Relaxed structures: P42/mnm MgF2(100) on Amm2 BaTiO3(100)

6 cells of MgF2(100) on 5 of BaTiO3(100), with [001] along [031]; the film is strained by −1.3% and −2.1% in the plane and +2.0% along its normal. The learned potential PET-MAD placed the film on the substrate, for up to three pairs of terminations. DFT then relaxed up to 6 Å on each side of the interface, with the rest of the substrate held and the rest of the film rigid, and the same atoms of each slab alone.

The strained slab of P42/mnm MgF2(100) alone (96 F and 48 Mg atoms), relaxed in r2SCAN+rVV10:
144
Lattice="-8.0162 4.0134 0 -4.0345 -8.0268 0 0 0 32" pbc="T T F"
F -4.084 -3.351 6.807
F -6.756 -2.013 6.807
F -9.428 -0.676 6.807
F -2.067 0.662 6.807
F -4.739 2 6.807
F -7.411 3.338 6.807
Mg -3.04 -4.604 7.762
Mg -5.712 -3.266 7.762
Mg -8.385 -1.928 7.762
Mg -1.023 -0.59 7.762
Mg -3.695 0.748 7.762
Mg -6.367 2.086 7.762
F -4.862 -4.902 8.59
F -7.534 -3.565 8.59
F -10.206 -2.227 8.59
F -2.844 -0.889 8.59
F -5.516 0.449 8.59
F -8.189 1.786 8.59
F -4.511 -7.532 9.279
F -7.183 -6.194 9.279
F -9.855 -4.856 9.279
F -2.493 -3.518 9.279
F -5.166 -2.18 9.279
F -7.838 -0.843 9.279
Mg -5.41 -5.992 10.13
Mg -8.083 -4.655 10.13
Mg -10.755 -3.317 10.13
Mg -3.393 -1.979 10.13
Mg -6.065 -0.641 10.13
Mg -8.737 0.696 10.13
F -3.65 -5.815 11.012
F -6.322 -4.477 11.012
F -8.994 -3.139 11.012
F -1.633 -1.802 11.012
F -4.305 -0.464 11.012
F -6.977 0.874 11.012
F -3.978 -3.141 11.605
F -6.65 -1.804 11.605
F -9.322 -0.466 11.605
F -1.961 0.872 11.605
F -4.633 2.21 11.605
F -7.305 3.547 11.605
Mg -3.062 -4.647 12.491
Mg -5.734 -3.309 12.491
Mg -8.406 -1.972 12.491
Mg -1.044 -0.634 12.491
Mg -3.716 0.704 12.491
Mg -6.389 2.042 12.491
F -4.805 -4.787 13.401
F -7.477 -3.45 13.401
F -10.149 -2.112 13.401
F -2.788 -0.774 13.401
F -5.46 0.564 13.401
F -8.132 1.902 13.401
F -4.477 -7.461 13.918
F -7.149 -6.123 13.918
F -9.821 -4.785 13.918
F -2.46 -3.448 13.918
F -5.132 -2.11 13.918
F -7.804 -0.772 13.918
Mg -5.406 -5.985 14.829
Mg -8.078 -4.647 14.829
Mg -10.751 -3.309 14.829
Mg -3.389 -1.972 14.829
Mg -6.061 -0.634 14.829
Mg -8.733 0.704 14.829
F -3.663 -5.845 15.74
F -6.335 -4.508 15.74
F -9.008 -3.17 15.74
F -1.646 -1.832 15.74
F -4.318 -0.494 15.74
F -6.99 0.844 15.74
F -3.99 -3.17 16.258
F -6.662 -1.832 16.258
F -9.334 -0.494 16.258
F -1.973 0.843 16.258
F -4.645 2.181 16.258
F -7.317 3.519 16.258
Mg -3.062 -4.647 17.168
Mg -5.734 -3.309 17.168
Mg -8.406 -1.972 17.168
Mg -1.044 -0.634 17.168
Mg -3.716 0.704 17.168
Mg -6.389 2.042 17.168
F -4.805 -4.787 18.078
F -7.477 -3.45 18.078
F -10.149 -2.112 18.078
F -2.788 -0.774 18.078
F -5.46 0.564 18.078
F -8.132 1.902 18.078
F -4.477 -7.461 18.595
F -7.149 -6.123 18.595
F -9.821 -4.785 18.595
F -2.46 -3.448 18.595
F -5.132 -2.11 18.595
F -7.804 -0.772 18.595
Mg -5.406 -5.985 19.506
Mg -8.078 -4.647 19.506
Mg -10.751 -3.309 19.506
Mg -3.389 -1.972 19.506
Mg -6.061 -0.634 19.506
Mg -8.733 0.704 19.506
F -3.652 -5.819 20.396
F -6.324 -4.481 20.396
F -8.996 -3.143 20.396
F -1.634 -1.805 20.396
F -4.306 -0.468 20.396
F -6.979 0.87 20.396
F -3.977 -3.137 20.982
F -6.649 -1.799 20.982
F -9.321 -0.462 20.982
F -1.96 0.876 20.982
F -4.632 2.214 20.982
F -7.304 3.552 20.982
Mg -3.065 -4.652 21.86
Mg -5.737 -3.314 21.86
Mg -8.409 -1.976 21.86
Mg -1.048 -0.638 21.86
Mg -3.72 0.699 21.86
Mg -6.392 2.037 21.86
F -4.838 -4.853 22.718
F -7.51 -3.515 22.718
F -10.182 -2.177 22.718
F -2.821 -0.84 22.718
F -5.493 0.498 22.718
F -8.165 1.836 22.718
F -4.535 -7.576 23.405
F -7.207 -6.239 23.405
F -9.879 -4.901 23.405
F -2.517 -3.563 23.405
F -5.189 -2.225 23.405
F -7.861 -0.887 23.405
Mg -5.386 -5.94 24.233
Mg -8.058 -4.603 24.233
Mg -10.73 -3.265 24.233
Mg -3.369 -1.927 24.233
Mg -6.041 -0.589 24.233
Mg -8.713 0.749 24.233
F -3.767 -6.044 25.212
F -6.439 -4.707 25.212
F -9.111 -3.369 25.212
F -1.75 -2.031 25.212
F -4.422 -0.693 25.212
F -7.094 0.645 25.212

The interface (25 Ba, 96 F, 48 Mg, 75 O and 25 Ti atoms), relaxed in r2SCAN+rVV10:
269
Lattice="-8.0162 4.0134 0 -4.0345 -8.0268 0 0 0 53.76" pbc="T T F"
O -7.891 -5.929 7.337
O -3.878 -5.929 7.337
O -9.95 -3.867 7.338
O -5.936 -3.867 7.338
O -7.881 -1.916 7.337
O -3.867 -1.916 7.337
O -9.939 0.146 7.338
O -5.926 0.146 7.338
O -1.912 0.146 7.338
O -7.87 2.098 7.337
Ti -6.092 -6.077 7.457
Ti -10.095 -2.063 7.457
Ti -6.081 -2.063 7.457
Ti -2.068 -2.063 7.457
Ti -6.071 1.95 7.457
O -5.973 -5.959 9.336
Ba -12.043 -4.007 9.255
Ba -8.029 -4.007 9.255
Ba -4.016 -4.007 9.255
O -9.976 -1.945 9.336
O -5.963 -1.945 9.336
O -1.949 -1.945 9.336
Ba -8.018 0.006 9.255
Ba -4.005 0.006 9.255
O -5.952 2.068 9.336
Ti -6.096 -6.079 11.339
O -7.94 -5.962 11.323
O -3.927 -5.962 11.323
O -9.984 -3.913 11.323
O -5.971 -3.913 11.323
Ti -10.099 -2.066 11.339
Ti -6.086 -2.066 11.339
Ti -2.073 -2.066 11.339
O -7.93 -1.949 11.323
O -3.916 -1.949 11.323
O -9.974 0.1 11.323
O -5.96 0.1 11.323
O -1.947 0.1 11.323
Ti -6.075 1.947 11.339
O -7.919 2.064 11.323
O -5.981 -5.965 13.304
Ba -12.045 -4.008 13.304
Ba -8.032 -4.008 13.304
Ba -4.019 -4.008 13.304
O -9.984 -1.952 13.304
O -5.97 -1.952 13.304
O -1.957 -1.952 13.304
Ba -8.022 0.005 13.304
Ba -4.008 0.005 13.304
O -5.96 2.062 13.304
Ti -6.077 -6.061 15.29
O -7.961 -5.971 15.29
O -3.948 -5.971 15.29
O -9.995 -3.932 15.29
O -5.982 -3.932 15.29
Ti -10.08 -2.048 15.29
O -7.951 -1.958 15.29
Ti -6.067 -2.048 15.29
O -3.937 -1.958 15.29
Ti -2.054 -2.048 15.29
O -9.985 0.081 15.29
O -5.971 0.081 15.29
O -1.958 0.081 15.29
Ti -6.056 1.965 15.29
O -7.94 2.055 15.29
O -5.981 -5.965 17.276
Ba -12.045 -4.008 17.276
Ba -8.032 -4.008 17.276
Ba -4.019 -4.008 17.276
O -9.984 -1.952 17.276
O -5.97 -1.952 17.276
O -1.957 -1.952 17.276
Ba -8.022 0.005 17.276
Ba -4.008 0.005 17.276
O -5.96 2.062 17.276
Ti -6.077 -6.061 19.261
O -7.961 -5.971 19.261
O -3.948 -5.971 19.261
O -9.995 -3.932 19.261
O -5.982 -3.932 19.261
Ti -10.08 -2.048 19.261
O -7.951 -1.958 19.261
Ti -6.067 -2.048 19.261
O -3.937 -1.958 19.261
Ti -2.054 -2.048 19.261
O -9.985 0.081 19.261
O -5.971 0.081 19.261
O -1.958 0.081 19.261
Ti -6.056 1.965 19.261
O -7.94 2.055 19.261
O -5.984 -5.962 21.234
Ba -12.041 -4 21.225
Ba -8.029 -4.006 21.227
Ba -4.016 -4.005 21.227
O -9.984 -1.953 21.241
O -5.974 -1.956 21.246
O -1.958 -1.948 21.23
Ba -8.018 0.013 21.225
Ba -4.008 0.007 21.226
O -5.958 2.059 21.245
O -1.966 0.072 23.239
O -7.981 -5.973 23.264
Ti -6.073 -6.049 23.285
O -3.956 -5.975 23.268
O -9.994 -3.94 23.28
O -5.987 -3.949 23.267
O -1.977 -3.935 23.253
Ti -10.052 -2.021 23.281
O -7.964 -1.963 23.255
Ti -6.06 -2.044 23.284
O -3.958 -1.961 23.277
Ti -2.036 -2.013 23.276
O -5.97 0.066 23.275
Ti -6.031 1.988 23.284
O -7.938 2.061 23.253
Ba -4.013 -7.984 25.123
Ba -4.002 -4.016 25.122
O -1.929 -1.906 25.146
Ba -8.016 0.042 25.106
Ba -4.037 -0.025 25.141
O -5.992 -5.987 25.173
Ba -8.037 -4.016 25.166
O -5.996 -1.982 25.204
O -9.974 -1.912 25.178
O -5.948 2.052 25.203
F -4.577 -6.579 27.945
F -2.762 -2.784 27.859
F -7.327 -5.14 27.959
F -10.004 -3.901 27.955
F -7.974 0.142 27.96
F -5.155 -1.014 28.105
Mg -6.246 -6.434 28.837
Mg -8.972 -5.178 28.896
Mg -4.258 -2.461 28.949
Mg -6.886 -1.104 28.887
Mg -9.629 0.153 28.912
Mg -11.601 -3.808 28.966
F -6.086 -2.771 29.679
F -8.722 -1.433 29.73
F -1.395 -0.075 29.718
F -4.026 1.257 29.713
F -3.396 -4.083 29.823
F -6.732 2.579 29.755
F -5.706 -5.388 30.398
F -8.408 -4.066 30.415
F -11.06 -2.707 30.45
F -3.689 -1.385 30.449
F -6.379 -0.041 30.438
F -9.054 1.304 30.392
Mg -3.953 -5.192 31.31
Mg -6.63 -3.864 31.251
Mg -9.281 -2.517 31.279
Mg -1.925 -1.172 31.275
Mg -4.593 0.171 31.266
Mg -7.284 1.485 31.283
F -7.52 -2.342 32.149
F -4.881 -3.674 32.164
F -10.195 -1.007 32.172
F -2.835 0.344 32.156
F -5.515 1.678 32.155
F -8.186 3.013 32.154
F -7.207 -5.023 32.739
F -2.513 -2.346 32.748
F -4.536 -6.358 32.76
F -9.875 -3.679 32.754
F -5.184 -0.997 32.751
F -7.865 0.331 32.751
Mg -6.288 -6.524 33.639
Mg -8.96 -5.186 33.639
Mg -11.633 -3.848 33.639
Mg -4.271 -2.51 33.639
Mg -6.943 -1.172 33.639
Mg -9.615 0.165 33.639
F -3.342 -3.988 34.549
F -6.015 -2.65 34.549
F -8.687 -1.312 34.549
F -1.325 0.025 34.549
F -3.997 1.363 34.549
F -6.669 2.701 34.549
F -5.687 -5.324 35.066
F -8.359 -3.986 35.066
F -11.031 -2.648 35.066
F -3.669 -1.31 35.066
F -6.341 0.027 35.066
F -9.014 1.365 35.066
Mg -3.944 -5.186 35.977
Mg -6.616 -3.848 35.977
Mg -9.288 -2.51 35.977
Mg -1.926 -1.172 35.977
Mg -4.599 0.166 35.977
Mg -7.271 1.503 35.977
F -4.873 -3.708 36.888
F -7.545 -2.371 36.888
F -10.217 -1.033 36.888
F -2.856 0.305 36.888
F -5.528 1.643 36.888
F -8.2 2.981 36.888
F -4.544 -6.384 37.406
F -7.217 -5.046 37.406
F -9.889 -3.708 37.406
F -2.527 -2.371 37.406
F -5.199 -1.033 37.406
F -7.871 0.305 37.406
Mg -6.288 -6.524 38.316
Mg -8.96 -5.186 38.316
Mg -11.633 -3.848 38.316
Mg -4.271 -2.51 38.316
Mg -6.943 -1.172 38.316
Mg -9.615 0.165 38.316
F -3.342 -3.988 39.226
F -6.015 -2.65 39.226
F -8.687 -1.312 39.226
F -1.325 0.025 39.226
F -3.997 1.363 39.226
F -6.669 2.701 39.226
F -5.687 -5.324 39.743
F -8.359 -3.986 39.743
F -11.031 -2.648 39.743
F -3.669 -1.31 39.743
F -6.341 0.027 39.743
F -9.014 1.365 39.743
Mg -3.944 -5.186 40.654
Mg -6.616 -3.848 40.654
Mg -9.288 -2.51 40.654
Mg -1.926 -1.172 40.654
Mg -4.599 0.166 40.654
Mg -7.271 1.503 40.654
F -4.861 -3.682 41.544
F -7.533 -2.344 41.544
F -10.205 -1.006 41.544
F -2.844 0.332 41.544
F -5.516 1.669 41.544
F -8.188 3.007 41.544
F -4.532 -6.351 42.13
F -7.204 -5.013 42.13
F -9.876 -3.676 42.13
F -2.514 -2.338 42.13
F -5.186 -1 42.13
F -7.858 0.338 42.13
Mg -6.292 -6.528 43.008
Mg -8.964 -5.19 43.008
Mg -11.636 -3.852 43.008
Mg -4.275 -2.515 43.008
Mg -6.947 -1.177 43.008
Mg -9.619 0.161 43.008
F -3.376 -4.054 43.866
F -6.048 -2.716 43.866
F -8.72 -1.378 43.866
F -1.358 -0.04 43.866
F -4.03 1.297 43.866
F -6.702 2.635 43.866
F -5.744 -5.439 44.553
F -8.416 -4.102 44.553
F -11.088 -2.764 44.553
F -3.727 -1.426 44.553
F -6.399 -0.088 44.553
F -9.071 1.25 44.553
Mg -3.923 -5.141 45.381
Mg -6.596 -3.803 45.381
Mg -9.268 -2.466 45.381
Mg -1.906 -1.128 45.381
Mg -4.578 0.21 45.381
Mg -7.25 1.548 45.381
F -4.976 -3.907 46.36
F -7.649 -2.569 46.36
F -10.321 -1.232 46.36
F -2.959 0.106 46.36
F -5.631 1.444 46.36
F -8.303 2.782 46.36
